Relaxed structures from a DFT study of these cases:
- the reaction O-H* + Ru(EtCp)2 → O-Ru(EtCp)* + EtCpH (Ru(EtCp)2 = bis(ethylcyclopentadienyl)ruthenium) at a full inhibitor layer of butanethiol (bound by BuSH + OH* → C4H9S* + H2O; 3.3 per nm²), less one molecule per cell, on amorphous HfO2 with 6.7 OH per nm²
- bis(ethylcyclopentadienyl)ruthenium adsorbed on a full inhibitor layer of butanethiol (bound by BuSH + OH* → C4H9S* + H2O; 3.3 per nm²), less one molecule per cell, on amorphous HfO2 with 6.7 OH per nm²
- the reaction [C4H9S]* + Ru(EtCp)2 → EtCp* + [C4H9S]Ru(EtCp) (Ru(EtCp)2 = bis(ethylcyclopentadienyl)ruthenium) at a full inhibitor layer of butanethiol (bound by BuSH + OH* → C4H9S* + H2O; 3.3 per nm²), less one molecule per cell, on amorphous HfO2 with 6.7 OH per nm²
- the reaction O-H* + Ru(EtCp)2 → O-Ru(EtCp)* + EtCpH (Ru(EtCp)2 = bis(ethylcyclopentadienyl)ruthenium) at a full inhibitor layer of butanethiol (bound by BuSH + OH* → C4H9S* + H2O; 3.3 per nm²) on amorphous HfO2 with 6.7 OH per nm²
- bis(ethylcyclopentadienyl)ruthenium adsorbed on a full inhibitor layer of butanethiol (bound by BuSH + OH* → C4H9S* + H2O; 3.3 per nm²) on amorphous HfO2 with 6.7 OH per nm²

They can include metastable forms and reference structures, such as a clean host or a free molecule. Learned potentials proposed many of the starting structures, and made any amorphous part.

A slab (C12H38Hf28O60S3), relaxed in r2SCAN+rVV10 with the first 49 atoms held:
141
Lattice="11.0452 0 0 -0.3012 10.8186 0 0 0 30" pbc="T T F"
H 3.936 6.808 6
O 4.147 7.473 6.655
H 0.503 1.544 7.021
H 2.618 3.776 7.005
O 1.034 0.885 7.479
O 1.971 3.436 7.627
H 6.892 8.544 7.691
O 1.544 9.102 7.87
O 9.528 8.735 8.066
Hf 3.057 7.979 8.209
H 4.377 10.627 8.22
O 2.018 6.307 8.3
O 4.565 9.685 8.312
O 6.901 8.257 8.61
Hf -0.088 9.996 8.559
O 10.165 4.413 8.75
Hf 2.333 1.742 8.914
O 4.261 1.958 8.916
Hf 1.026 4.792 8.981
H 6.879 6.044 8.958
O 9.872 0.572 9.287
O 6.962 5.309 9.578
O 7.571 2.533 9.751
Hf 8.725 8.243 9.782
O 1.72 0.124 9.932
Hf 5.617 9.168 10.042
O 1.548 3.061 10.13
Hf 8.717 4.309 10.109
O 3.958 7.954 10.117
Hf 5.618 2.347 10.356
O 9.403 6.454 10.389
O 10.53 9.066 10.431
O 5.564 0.263 10.567
Hf 8.797 1.012 10.78
O 7.66 9.826 10.836
O 0.983 5.385 10.872
O 5.046 4.194 10.951
O 6.887 7.56 10.973
O 9.74 2.813 11.216
Hf 6.206 5.764 11.69
O 1.466 8.172 11.661
Hf 0.733 10.249 11.7
Hf -0.152 6.857 11.828
Hf 0.517 3.438 11.92
O 7.726 4.499 11.956
O 4.279 2.079 12.061
O 6.846 1.814 12.203
Hf 3.387 7.977 12.179
O 5.192 9.052 12.168
O 9.966 0.189 12.261
O 1.004 1.5 12.358
O 4.18 6.152 12.361
O 10.28 5.032 12.613
O 2.802 10.187 12.59
Hf 5.13 0.316 12.682
Hf 7.377 8.715 12.734
Hf 4.026 3.962 12.803
O 9.398 8.118 12.797
O 2.04 4.128 13.183
O 6.822 6.871 13.395
O 6.661 10.449 13.537
Hf 7.385 3.183 13.594
O 5.778 4.389 13.613
O 0.425 9.899 13.711
O 0.398 6.845 13.908
Hf 10.776 1.073 13.992
O 8.84 1.794 14.284
O -0.027 3.142 14.264
O 3.039 8.068 14.265
O 3.795 2.765 14.529
O 4.423 0.15 14.648
Hf 10.278 5.126 14.597
Hf 10.132 8.609 14.74
Hf 2.225 10.085 14.741
O 8.274 4.741 14.829
O 7.895 8.707 14.912
O 6.466 1.922 15.039
O 1.577 1.167 15.055
Hf 1.936 3.318 15.14
H 4.873 7.482 15.139
Hf 7.877 0.251 15.153
Hf 7.497 6.663 15.269
O 3.298 5.214 15.397
Hf 1.89 6.824 15.412
O 9.576 10.534 15.352
O 9.517 6.833 15.606
O 5.458 7.06 15.794
O 0.913 8.597 15.819
O 0.822 5.025 15.856
Hf 4.632 1.707 15.996
H 6.348 3.587 16.635
O 5.398 3.591 16.806
O 2.893 2.707 16.938
Hf 4.517 5.5 16.91
O 3.023 7.104 17.168
S 3.058 10.445 17.237
S 6.742 0.458 17.419
H 1.171 0.57 17.399
H 8.201 3.976 17.388
H 3.138 8.029 17.45
H 5.551 9.056 17.615
H 3.035 3.313 17.694
S 7.03 6.064 17.757
C 1.833 0.111 18.135
H 0.757 8.933 18.119
C 8.122 4.671 18.231
C 6.224 9.649 18.236
H 7.197 9.154 18.25
H 9.114 5.109 18.372
O 3.613 4.813 18.55
H 9.924 10.539 18.461
H 2.12 0.886 18.849
C 0.846 9.762 18.825
H 8.717 2.139 19.044
H 2.946 5.326 19.01
H 9.606 8.176 19.208
H 6.657 3.538 19.313
C 10.496 10.151 19.312
C 7.655 3.954 19.485
H 4.541 7.974 19.597
C 5.667 9.803 19.64
H 4.788 10.455 19.605
H 1.455 9.41 19.666
C 8.618 2.838 19.881
C 9.748 8.98 19.936
H 10.872 0.157 20.031
H 9.614 3.259 20.06
C 5.277 8.461 20.25
H 7.559 4.677 20.302
H 6.147 7.796 20.269
H 8.761 9.279 20.297
H 6.407 10.301 20.274
H 10.3 8.565 20.784
H 7.142 1.673 20.947
C 8.14 2.086 21.114
H 8.808 1.26 21.365
C 4.698 8.615 21.649
H 3.813 9.256 21.636
H 8.083 2.747 21.983
H 4.409 7.652 22.073
H 5.425 9.072 22.324

A slab (C12H38Hf28O60S3), relaxed in r2SCAN+rVV10 with the first 49 atoms held:
141
Lattice="11.0452 0 0 -0.3012 10.8186 0 0 0 30" pbc="T T F"
H 3.936 6.808 6
O 4.147 7.473 6.655
H 0.503 1.544 7.021
H 2.618 3.776 7.005
O 1.034 0.885 7.479
O 1.971 3.436 7.627
H 6.892 8.544 7.691
O 1.544 9.102 7.87
O 9.528 8.735 8.066
Hf 3.057 7.979 8.209
H 4.377 10.627 8.22
O 2.018 6.307 8.3
O 4.565 9.685 8.312
O 6.901 8.257 8.61
Hf -0.088 9.996 8.559
O 10.165 4.413 8.75
Hf 2.333 1.742 8.914
O 4.261 1.958 8.916
Hf 1.026 4.792 8.981
H 6.879 6.044 8.958
O 9.872 0.572 9.287
O 6.962 5.309 9.578
O 7.571 2.533 9.751
Hf 8.725 8.243 9.782
O 1.72 0.124 9.932
Hf 5.617 9.168 10.042
O 1.548 3.061 10.13
Hf 8.717 4.309 10.109
O 3.958 7.954 10.117
Hf 5.618 2.347 10.356
O 9.403 6.454 10.389
O 10.53 9.066 10.431
O 5.564 0.263 10.567
Hf 8.797 1.012 10.78
O 7.66 9.826 10.836
O 0.983 5.385 10.872
O 5.046 4.194 10.951
O 6.887 7.56 10.973
O 9.74 2.813 11.216
Hf 6.206 5.764 11.69
O 1.466 8.172 11.661
Hf 0.733 10.249 11.7
Hf -0.152 6.857 11.828
Hf 0.517 3.438 11.92
O 7.726 4.499 11.956
O 4.279 2.079 12.061
O 6.846 1.814 12.203
Hf 3.387 7.977 12.179
O 5.192 9.052 12.168
O 9.972 0.192 12.259
O 1.009 1.501 12.363
O 4.182 6.154 12.36
O 10.282 5.031 12.616
O 2.804 10.186 12.591
Hf 5.135 0.317 12.682
Hf 7.38 8.714 12.737
Hf 4.024 3.961 12.804
O 9.399 8.122 12.796
O 2.037 4.121 13.183
O 6.841 6.864 13.396
O 6.665 10.448 13.538
Hf 7.385 3.188 13.589
O 5.778 4.392 13.608
O 0.427 9.898 13.711
O 0.388 6.85 13.911
Hf 10.785 1.073 13.997
O 8.846 1.797 14.279
O -0.023 3.142 14.274
O 3.034 8.064 14.259
O 3.796 2.769 14.532
O 4.428 0.161 14.641
Hf 10.273 5.125 14.602
Hf 10.129 8.605 14.742
Hf 2.23 10.089 14.741
O 8.264 4.747 14.821
O 7.893 8.699 14.916
O 6.465 1.926 15.02
O 1.58 1.158 15.071
Hf 1.938 3.321 15.148
H 4.86 7.422 15.059
Hf 7.887 0.261 15.151
Hf 7.484 6.654 15.276
O 9.576 10.534 15.35
O 3.279 5.21 15.383
Hf 1.884 6.829 15.41
O 9.509 6.831 15.613
O 5.435 7.026 15.739
O 0.912 8.605 15.824
O 0.819 5.034 15.858
Hf 4.653 1.715 15.993
H 6.367 3.619 16.677
O 5.411 3.611 16.811
O 2.912 2.686 16.94
Hf 4.483 5.503 16.913
H 8.528 3.727 17.186
O 3.016 7.102 17.168
S 3.173 10.379 17.206
S 6.815 0.586 17.429
H 10.548 2.121 17.412
H 3.177 8.031 17.42
H 1.267 0.395 17.566
H 3.038 3.28 17.709
H 9.56 5.034 17.753
S 6.865 6.214 17.819
H 5.776 9.155 17.853
H 0.448 3.514 17.97
C 8.866 4.253 18.089
H 0.953 8.784 18.188
C 1.71 10.774 18.233
C 10.831 2.707 18.295
H 7.435 9.43 18.402
C 6.427 9.847 18.389
O 3.583 4.795 18.552
C 7.687 4.898 18.789
H 2.327 0.728 18.936
H 0.356 2.05 18.95
C 1.143 9.551 18.94
C 9.604 3.273 18.99
H 6.923 4.159 19.042
H 2.928 5.307 19.031
H 10.2 10.371 18.992
H 8.927 2.463 19.283
H 1.884 9.148 19.642
H 8.012 5.376 19.717
C -0.161 9.861 19.681
H 4.901 10.529 19.714
C 5.903 10.096 19.794
H 9.906 3.785 19.911
H 10.398 8.916 19.947
H 7.776 7.962 20.079
H 5.272 8.057 20.095
H 6.835 0.022 20.292
C 5.853 8.817 20.632
H 0.805 0.833 20.74
C 0.023 10.693 20.946
C 7.23 8.261 20.976
H 10.411 0.086 21.424
H 7.831 9.009 21.501
H 7.151 7.384 21.622
H 5.306 9.029 21.556
H 0.647 10.162 21.669

A slab (C26H56Hf28O60RuS3), relaxed in r2SCAN+rVV10 with the first 49 atoms held:
174
Lattice="11.0452 0 0 -0.3012 10.8186 0 0 0 32.5" pbc="T T F"
H 3.936 6.808 6
O 4.147 7.473 6.655
H 0.503 1.544 7.021
H 2.618 3.776 7.005
O 1.034 0.885 7.479
O 1.971 3.436 7.627
H 6.892 8.544 7.691
O 1.544 9.102 7.869
O 9.528 8.735 8.066
Hf 3.057 7.979 8.209
H 4.377 10.627 8.22
O 2.018 6.307 8.3
O 4.565 9.685 8.312
O 6.901 8.257 8.61
Hf -0.088 9.996 8.559
O 10.165 4.413 8.75
Hf 2.333 1.742 8.914
O 4.261 1.958 8.916
Hf 1.026 4.792 8.981
H 6.879 6.044 8.958
O 9.872 0.572 9.287
O 6.962 5.309 9.578
O 7.571 2.533 9.751
Hf 8.725 8.243 9.782
O 1.72 0.124 9.932
Hf 5.617 9.168 10.042
O 1.548 3.061 10.13
Hf 8.717 4.309 10.109
O 3.958 7.954 10.117
Hf 5.618 2.347 10.356
O 9.403 6.454 10.389
O 10.53 9.066 10.431
O 5.564 0.263 10.567
Hf 8.797 1.012 10.78
O 7.66 9.826 10.836
O 0.983 5.385 10.872
O 5.046 4.194 10.951
O 6.887 7.56 10.973
O 9.74 2.813 11.216
Hf 6.206 5.764 11.69
O 1.466 8.172 11.661
Hf 0.733 10.249 11.7
Hf -0.152 6.857 11.828
Hf 0.517 3.438 11.92
O 7.726 4.499 11.956
O 4.279 2.079 12.061
O 6.846 1.814 12.203
Hf 3.387 7.977 12.179
O 5.192 9.052 12.168
O 9.98 0.193 12.257
O 1.013 1.504 12.362
O 4.18 6.152 12.363
O 10.28 5.032 12.611
O 2.806 10.184 12.594
Hf 5.136 0.318 12.679
Hf 7.38 8.712 12.735
Hf 4.018 3.961 12.796
O 9.398 8.119 12.796
O 2.036 4.145 13.197
O 6.825 6.87 13.396
O 6.667 10.452 13.529
Hf 7.388 3.187 13.582
O 5.773 4.381 13.598
O 0.433 9.898 13.713
O 0.388 6.847 13.919
Hf 10.794 1.077 13.998
O 8.847 1.794 14.271
O -0.022 3.149 14.27
O 3.024 8.06 14.263
O 3.787 2.788 14.533
O 4.422 0.179 14.639
Hf 10.26 5.135 14.599
Hf 10.136 8.6 14.746
Hf 2.237 10.09 14.732
O 8.248 4.758 14.805
O 7.885 8.707 14.914
O 6.473 1.927 15.034
Hf 7.885 0.251 15.142
O 1.588 1.167 15.07
H 4.859 7.367 15.092
Hf 1.934 3.352 15.166
Hf 7.467 6.667 15.28
O 9.578 10.529 15.346
Hf 1.889 6.82 15.43
O 3.234 5.193 15.5
O 9.498 6.835 15.615
O 5.444 7 15.776
O 0.903 8.601 15.839
O 0.774 5.037 15.887
Hf 4.636 1.741 15.985
H 6.342 3.651 16.419
H 9.891 2.164 16.669
O 5.443 3.621 16.765
O 2.904 2.702 16.969
H 8.311 3.866 16.972
Hf 4.464 5.498 17.061
O 3.017 7.161 17.181
S 3.098 10.412 17.233
H 0.725 10.75 17.245
S 6.739 0.494 17.397
H 3.181 8.105 17.371
H 9.652 4.804 17.588
C 10.257 2.151 17.7
H 0.214 2.595 17.701
H 3.086 3.338 17.699
C 8.807 4.174 17.896
S 6.92 6.261 17.851
H 5.638 9.095 17.885
H 10.358 1.109 17.99
C 1.481 10.727 18.03
H 7.345 9.292 18.284
C 6.363 9.76 18.359
H 1.822 0.908 18.461
H 1.151 8.689 18.525
C 9.29 2.912 18.592
H 0.444 4.586 18.731
O 3.729 4.775 18.652
C 7.851 4.973 18.749
H 8.419 2.283 18.804
H 10.056 9.937 18.88
C 1.136 9.65 19.044
H 1.993 6.737 19.088
H 5.372 3.296 19.175
H 7.11 4.304 19.182
H 3.374 1.585 19.435
H 9.749 3.152 19.555
H 8.377 5.467 19.571
C 0.828 4.928 19.679
C -0.241 9.848 19.678
H 1.908 9.612 19.825
C 5.981 10.032 19.805
H 4.966 10.442 19.821
C 1.617 6.11 19.883
H 7.987 8.016 20.018
H 0.285 1.154 20.098
C 3.725 2.301 20.164
C 5.115 2.892 20.152
H 5.497 7.97 20.214
H 10.533 8.944 20.233
H 6.642 10.806 20.213
H 5.89 2.161 20.437
Ru 2.808 4.336 20.468
C 11.024 0.237 20.607
H 6.108 5.619 20.657
C 6.063 8.783 20.683
C 7.494 8.325 20.942
H 10.007 0.39 20.978
C 0.671 4.314 20.952
H 3.259 7.899 21.131
H 0.134 3.401 21.163
C 4.893 3.965 21.205
C 1.946 6.247 21.253
H 7.64 3.749 21.443
H 8.085 9.131 21.386
H 0.635 0.103 21.471
C 3.166 2.455 21.452
C 5.881 5.03 21.549
H 7.521 7.476 21.628
H 5.572 8.994 21.64
H 2.32 1.92 21.86
C 1.367 5.111 21.915
C 2.688 7.37 21.897
H 1.005 8.74 21.927
C 3.909 3.49 22.108
C 7.17 4.447 22.138
H 5.432 5.724 22.267
H 7.894 5.232 22.362
H 3.416 6.972 22.61
C 1.748 8.34 22.617
H 1.429 4.905 22.974
H 2.305 9.177 23.043
H 3.723 3.872 23.103
H 6.959 3.903 23.063
H 1.214 7.84 23.427

A slab (C19H46Hf28O60RuS3), relaxed in r2SCAN+rVV10 with the first 49 atoms held:
157
Lattice="11.0452 0 0 -0.3012 10.8186 0 0 0 32.5" pbc="T T F"
H 3.936 6.808 6
O 4.147 7.473 6.655
H 0.503 1.544 7.021
H 2.618 3.776 7.005
O 1.034 0.885 7.479
O 1.971 3.436 7.627
H 6.892 8.544 7.691
O 1.544 9.102 7.869
O 9.528 8.735 8.066
Hf 3.057 7.979 8.209
H 4.377 10.627 8.22
O 2.018 6.307 8.3
O 4.565 9.685 8.312
O 6.901 8.257 8.61
Hf -0.088 9.996 8.559
O 10.165 4.413 8.75
Hf 2.333 1.742 8.914
O 4.261 1.958 8.916
Hf 1.026 4.792 8.981
H 6.879 6.044 8.958
O 9.872 0.572 9.287
O 6.962 5.309 9.578
O 7.571 2.533 9.751
Hf 8.725 8.243 9.782
O 1.72 0.124 9.932
Hf 5.617 9.168 10.042
O 1.548 3.061 10.13
Hf 8.717 4.309 10.109
O 3.958 7.954 10.117
Hf 5.618 2.347 10.356
O 9.403 6.454 10.389
O 10.53 9.066 10.431
O 5.564 0.263 10.567
Hf 8.797 1.012 10.78
O 7.66 9.826 10.836
O 0.983 5.385 10.872
O 5.046 4.194 10.951
O 6.887 7.56 10.973
O 9.74 2.813 11.216
Hf 6.206 5.764 11.69
O 1.466 8.172 11.661
Hf 0.733 10.249 11.7
Hf -0.152 6.857 11.828
Hf 0.517 3.438 11.92
O 7.726 4.499 11.956
O 4.279 2.079 12.061
O 6.846 1.814 12.203
Hf 3.387 7.977 12.179
O 5.192 9.052 12.168
O 9.968 0.191 12.262
O 1.007 1.5 12.357
O 4.184 6.155 12.357
O 10.279 5.035 12.617
O 2.801 10.18 12.591
Hf 5.142 0.32 12.679
Hf 7.382 8.714 12.735
Hf 4.023 3.963 12.803
O 9.401 8.12 12.798
O 2.038 4.12 13.177
O 6.834 6.869 13.401
O 6.67 10.448 13.527
Hf 7.389 3.186 13.584
O 5.779 4.39 13.61
O 0.428 9.899 13.711
O 0.39 6.846 13.923
Hf 10.788 1.076 13.995
O 8.85 1.803 14.281
O -0.024 3.146 14.264
O 3.026 8.064 14.279
O 3.799 2.776 14.526
O 4.427 0.156 14.632
Hf 10.259 5.126 14.601
Hf 10.13 8.61 14.746
Hf 2.233 10.081 14.735
O 8.249 4.756 14.821
O 7.892 8.711 14.917
O 6.469 1.909 15.006
Hf 7.89 0.256 15.143
O 1.585 1.168 15.063
Hf 1.94 3.329 15.143
H 4.847 7.453 15.084
Hf 7.469 6.673 15.286
O 3.268 5.246 15.362
Hf 1.863 6.821 15.429
O 9.583 10.539 15.354
O 9.498 6.836 15.613
O 5.42 7.072 15.772
O 0.908 8.613 15.827
O 0.806 5.03 15.855
Hf 4.647 1.703 15.981
H 6.413 3.569 16.489
O 5.486 3.577 16.755
O 2.942 2.711 16.927
Hf 4.535 5.42 16.885
H 10.57 2.237 17.145
H 8.36 3.679 17.082
S 3.146 10.412 17.225
O 2.859 7.043 17.344
S 6.805 0.545 17.413
H 1.305 0.608 17.362
H 2.996 7.992 17.534
H 9.464 4.911 17.649
H 3.082 3.335 17.681
S 6.86 6.204 17.835
H 0.347 3.604 17.923
H 5.716 9.144 17.906
C 8.751 4.149 17.992
C 1.944 0.146 18.11
C 10.78 2.717 18.109
H 0.788 9.016 18.091
H 7.438 9.334 18.259
O 3.591 4.808 18.43
C 6.457 9.8 18.366
H 10.071 10.816 18.638
H 0.327 2.021 18.693
H 2.264 0.925 18.804
C 9.489 3.1 18.809
C 7.64 4.833 18.757
C 0.932 9.825 18.809
H 8.847 2.224 18.949
H 6.848 4.131 19.025
Ru 2.229 5.95 19.276
H 10.438 5.615 19.406
C 10.618 10.234 19.389
H 10.011 9.337 19.553
H 1.579 9.434 19.601
H 8.029 5.273 19.679
H 9.709 3.493 19.808
C 6.119 10.06 19.824
H 8 7.912 19.929
H 5.123 10.514 19.869
C 0.263 5.756 20.027
H 5.506 8.031 20.21
H 6.821 10.796 20.235
H 0.3 7.965 20.285
H 1.017 3.654 20.372
C 1.125 4.715 20.54
C 0.75 7.01 20.484
H 0.601 1.074 20.607
C 11.015 0.187 20.7
C 6.15 8.788 20.672
C 7.549 8.217 20.876
H 10.034 0.517 21.048
C 1.965 6.78 21.201
H 2.897 8.694 21.242
C 2.171 5.35 21.269
H 8.209 8.954 21.343
H 7.524 7.338 21.523
H 0.108 10.379 21.481
H 5.71 9.014 21.648
H 3.004 4.857 21.751
C 2.808 7.808 21.878
H 3.819 7.414 22.005
H 1.225 8.621 23.124
C 2.226 8.203 23.238
H 2.853 8.949 23.729
H 2.151 7.335 23.895

A slab (C12H38Hf28O60S3), relaxed in r2SCAN+rVV10 with the first 49 atoms held:
141
Lattice="11.0452 0 0 -0.3012 10.8186 0 0 0 30" pbc="T T F"
H 3.936 6.808 6
O 4.147 7.473 6.655
H 0.503 1.544 7.021
H 2.618 3.776 7.005
O 1.034 0.885 7.479
O 1.971 3.436 7.627
H 6.892 8.544 7.691
O 1.544 9.102 7.87
O 9.528 8.735 8.066
Hf 3.057 7.979 8.209
H 4.377 10.627 8.22
O 2.018 6.307 8.3
O 4.565 9.685 8.312
O 6.901 8.257 8.61
Hf -0.088 9.996 8.559
O 10.165 4.413 8.75
Hf 2.333 1.742 8.914
O 4.261 1.958 8.916
Hf 1.026 4.792 8.981
H 6.879 6.044 8.958
O 9.872 0.572 9.287
O 6.962 5.309 9.578
O 7.571 2.533 9.751
Hf 8.725 8.243 9.782
O 1.72 0.124 9.932
Hf 5.617 9.168 10.042
O 1.548 3.061 10.13
Hf 8.717 4.309 10.109
O 3.958 7.954 10.117
Hf 5.618 2.347 10.356
O 9.403 6.454 10.389
O 10.53 9.066 10.431
O 5.564 0.263 10.567
Hf 8.797 1.012 10.78
O 7.66 9.826 10.836
O 0.983 5.385 10.872
O 5.046 4.194 10.951
O 6.887 7.56 10.973
O 9.74 2.813 11.216
Hf 6.206 5.764 11.69
O 1.466 8.172 11.661
Hf 0.733 10.249 11.7
Hf -0.152 6.857 11.828
Hf 0.517 3.438 11.92
O 7.726 4.499 11.956
O 4.279 2.079 12.061
O 6.846 1.814 12.203
Hf 3.387 7.977 12.179
O 5.192 9.052 12.168
O 9.966 0.191 12.262
O 1.005 1.5 12.361
O 4.18 6.152 12.361
O 10.278 5.031 12.611
O 2.801 10.187 12.59
Hf 5.131 0.317 12.682
Hf 7.377 8.716 12.735
Hf 4.024 3.962 12.804
O 9.397 8.119 12.796
O 2.038 4.13 13.185
O 6.825 6.869 13.397
O 6.661 10.449 13.538
Hf 7.384 3.183 13.593
O 5.777 4.388 13.614
O 0.424 9.899 13.71
O 0.398 6.843 13.907
Hf 10.777 1.073 13.995
O 8.841 1.796 14.285
O -0.027 3.143 14.267
O 3.04 8.069 14.265
O 3.788 2.761 14.527
O 4.423 0.146 14.647
Hf 10.277 5.126 14.594
Hf 10.131 8.611 14.739
Hf 2.224 10.085 14.74
O 8.274 4.741 14.827
O 7.894 8.707 14.915
O 6.463 1.92 15.033
O 1.575 1.165 15.063
Hf 1.935 3.319 15.143
Hf 7.878 0.253 15.154
H 4.879 7.514 15.16
Hf 7.495 6.664 15.271
O 3.294 5.213 15.398
Hf 1.891 6.821 15.408
O 9.576 10.534 15.352
O 9.516 6.834 15.602
O 5.464 7.081 15.808
O 0.913 8.596 15.816
O 0.818 5.027 15.859
Hf 4.631 1.705 15.995
H 6.326 3.579 16.616
O 5.376 3.592 16.778
O 2.889 2.702 16.944
Hf 4.52 5.51 16.91
H 8.066 3.888 17.216
O 3.016 7.099 17.169
S 3.08 10.432 17.229
S 6.76 0.483 17.423
H 1.212 0.586 17.474
H 3.133 8.023 17.454
H 5.602 9.068 17.638
H 3.047 3.304 17.7
H 10.28 3.031 17.788
S 7.027 5.999 17.757
H 9.877 5.485 17.933
C 7.985 4.483 18.132
H 0.778 8.921 18.082
C 1.882 0.084 18.175
H 7.239 9.203 18.295
C 6.257 9.682 18.259
H 1.065 4.532 18.577
O 3.687 4.824 18.579
C 9.384 4.797 18.629
H 9.981 10.552 18.562
C 10.221 3.529 18.766
C 0.894 9.712 18.826
H 2.199 0.819 18.917
H 7.415 3.907 18.863
H 3.049 5.314 19.1
H 9.639 8.14 19.108
H 1.194 2.943 19.333
C 0.577 3.84 19.266
H 9.72 2.82 19.434
C 10.561 10.086 19.368
H 9.326 5.316 19.591
H 4.627 7.973 19.612
H 1.521 9.312 19.632
H 4.775 10.465 19.587
C 5.676 9.846 19.651
C 9.806 8.874 19.901
H 10.961 0.025 20.154
H 0.545 4.306 20.254
H 6.217 7.873 20.336
C 5.322 8.502 20.277
H 8.832 9.152 20.309
H 6.386 10.386 20.287
H 10.369 8.377 20.696
H 3.782 9.257 21.6
C 4.693 8.657 21.655
H 4.433 7.69 22.09
H 5.377 9.159 22.342

A slab (C12H38Hf28O60S3), relaxed in r2SCAN+rVV10 with the first 49 atoms held:
141
Lattice="11.0452 0 0 -0.3012 10.8186 0 0 0 30" pbc="T T F"
H 3.936 6.808 6
O 4.147 7.473 6.655
H 0.503 1.544 7.021
H 2.618 3.776 7.005
O 1.034 0.885 7.479
O 1.971 3.436 7.627
H 6.892 8.544 7.691
O 1.544 9.102 7.87
O 9.528 8.735 8.066
Hf 3.057 7.979 8.209
H 4.377 10.627 8.22
O 2.018 6.307 8.3
O 4.565 9.685 8.312
O 6.901 8.257 8.61
Hf -0.088 9.996 8.559
O 10.165 4.413 8.75
Hf 2.333 1.742 8.914
O 4.261 1.958 8.916
Hf 1.026 4.792 8.981
H 6.879 6.044 8.958
O 9.872 0.572 9.287
O 6.962 5.309 9.578
O 7.571 2.533 9.751
Hf 8.725 8.243 9.782
O 1.72 0.124 9.932
Hf 5.617 9.168 10.042
O 1.548 3.061 10.13
Hf 8.717 4.309 10.109
O 3.958 7.954 10.117
Hf 5.618 2.347 10.356
O 9.403 6.454 10.389
O 10.53 9.066 10.431
O 5.564 0.263 10.567
Hf 8.797 1.012 10.78
O 7.66 9.826 10.836
O 0.983 5.385 10.872
O 5.046 4.194 10.951
O 6.887 7.56 10.973
O 9.74 2.813 11.216
Hf 6.206 5.764 11.69
O 1.466 8.172 11.661
Hf 0.733 10.249 11.7
Hf -0.152 6.857 11.828
Hf 0.517 3.438 11.92
O 7.726 4.499 11.956
O 4.279 2.079 12.061
O 6.846 1.814 12.203
Hf 3.387 7.977 12.179
O 5.192 9.052 12.168
O 9.969 0.189 12.261
O 1.006 1.502 12.36
O 4.179 6.15 12.359
O 10.28 5.032 12.611
O 2.802 10.186 12.589
Hf 5.138 0.316 12.684
Hf 7.377 8.717 12.734
Hf 4.021 3.963 12.799
O 9.398 8.117 12.796
O 2.036 4.13 13.184
O 6.824 6.87 13.399
O 6.662 10.444 13.539
Hf 7.378 3.179 13.599
O 5.772 4.384 13.615
O 0.427 9.899 13.71
O 0.396 6.847 13.909
Hf 10.78 1.074 13.994
O 8.84 1.792 14.281
O -0.031 3.145 14.269
O 3.038 8.069 14.265
O 3.782 2.764 14.526
O 4.422 0.148 14.642
Hf 10.274 5.127 14.594
Hf 10.137 8.607 14.739
Hf 2.226 10.088 14.74
O 8.272 4.742 14.826
O 7.902 8.709 14.916
O 6.449 1.896 15.027
O 1.573 1.17 15.062
Hf 1.927 3.324 15.145
Hf 7.9 0.244 15.158
H 4.884 7.535 15.176
Hf 7.495 6.665 15.271
O 3.291 5.213 15.397
Hf 1.891 6.827 15.412
O 9.591 10.533 15.355
O 9.515 6.833 15.604
O 5.468 7.086 15.814
O 0.914 8.599 15.823
O 0.815 5.031 15.86
Hf 4.622 1.718 15.979
H 6.331 3.562 16.715
O 5.37 3.596 16.776
O 2.879 2.71 16.941
Hf 4.518 5.514 16.905
H 8.073 3.889 17.242
O 3.022 7.103 17.169
S 3.102 10.448 17.211
S 6.912 0.625 17.437
H 1.201 0.533 17.493
H 3.153 8.026 17.45
H 3.043 3.312 17.696
H 10.282 3.036 17.839
S 7.026 6.003 17.756
H 9.878 5.499 17.932
C 7.991 4.496 18.149
C 1.917 0.08 18.182
H 0.821 8.913 18.159
H 5.478 8.707 18.326
H 7.784 9.529 18.306
H 1.067 4.569 18.558
O 3.676 4.821 18.571
C 9.388 4.823 18.642
C 6.995 10.17 18.707
C 10.233 3.562 18.803
H 2.227 0.849 18.892
H 7.424 3.928 18.889
C 1.011 9.7 18.893
H 10.069 10.51 18.859
H 3.034 5.314 19.085
C 5.809 9.342 19.155
C 0.593 3.896 19.275
H 1.218 3.006 19.361
H 4.964 9.997 19.386
H 9.744 2.871 19.498
H 9.835 8.096 19.462
H 7.42 10.723 19.548
H 9.329 5.361 19.594
H 1.726 9.298 19.621
C 10.748 10.057 19.592
H 4.741 6.883 19.984
H 0.572 4.392 20.25
H 7.014 7.862 20.152
C 10.087 8.84 20.224
H 0.186 0.005 20.355
C 6.142 8.486 20.372
H 9.166 9.104 20.747
C 4.971 7.601 20.776
H 10.755 8.361 20.944
H 4.074 8.197 20.963
H 6.425 9.14 21.204
H 5.189 7.03 21.681
